Relaxed structures from a DFT study of gaseous Mg(OMe); name: methoxomagnesium

They can include metastable forms and fragments. An ion may have rearranged or come apart. Learned potentials proposed many of the starting structures.

The neutral form of Mg(OMe) (1 C, 3 H, 1 Mg and 1 O atoms, doublet), relaxed in ωB97X-D3(BJ):
6
pbc="F F F"
Mg -0.064 -1.321 2.242
C 0.014 0.282 -0.478
O -0.023 -0.424 0.712
H -0.183 1.352 -0.319
H 0.995 0.198 -0.967
H -0.74 -0.088 -1.189

The cation of Mg(OMe) (1 C, 3 H, 1 Mg and 1 O atoms, charge +1, singlet), relaxed in ωB97X-D3(BJ):
6
pbc="F F F"
Mg -0.05 -1.297 2.186
C 0.011 0.29 -0.488
O -0.021 -0.431 0.726
H -0.17 1.35 -0.296
H 0.989 0.176 -0.963
H -0.759 -0.087 -1.165

The anion of Mg(OMe) (1 C, 3 H, 1 Mg and 1 O atoms, charge -1, singlet), relaxed in ωB97X-D3(BJ):
6
pbc="F F F"
Mg -0.046 -1.366 2.302
C 0.01 0.282 -0.475
O -0.029 -0.417 0.701
H -0.155 1.369 -0.333
H 0.982 0.185 -0.999
H -0.762 -0.053 -1.197
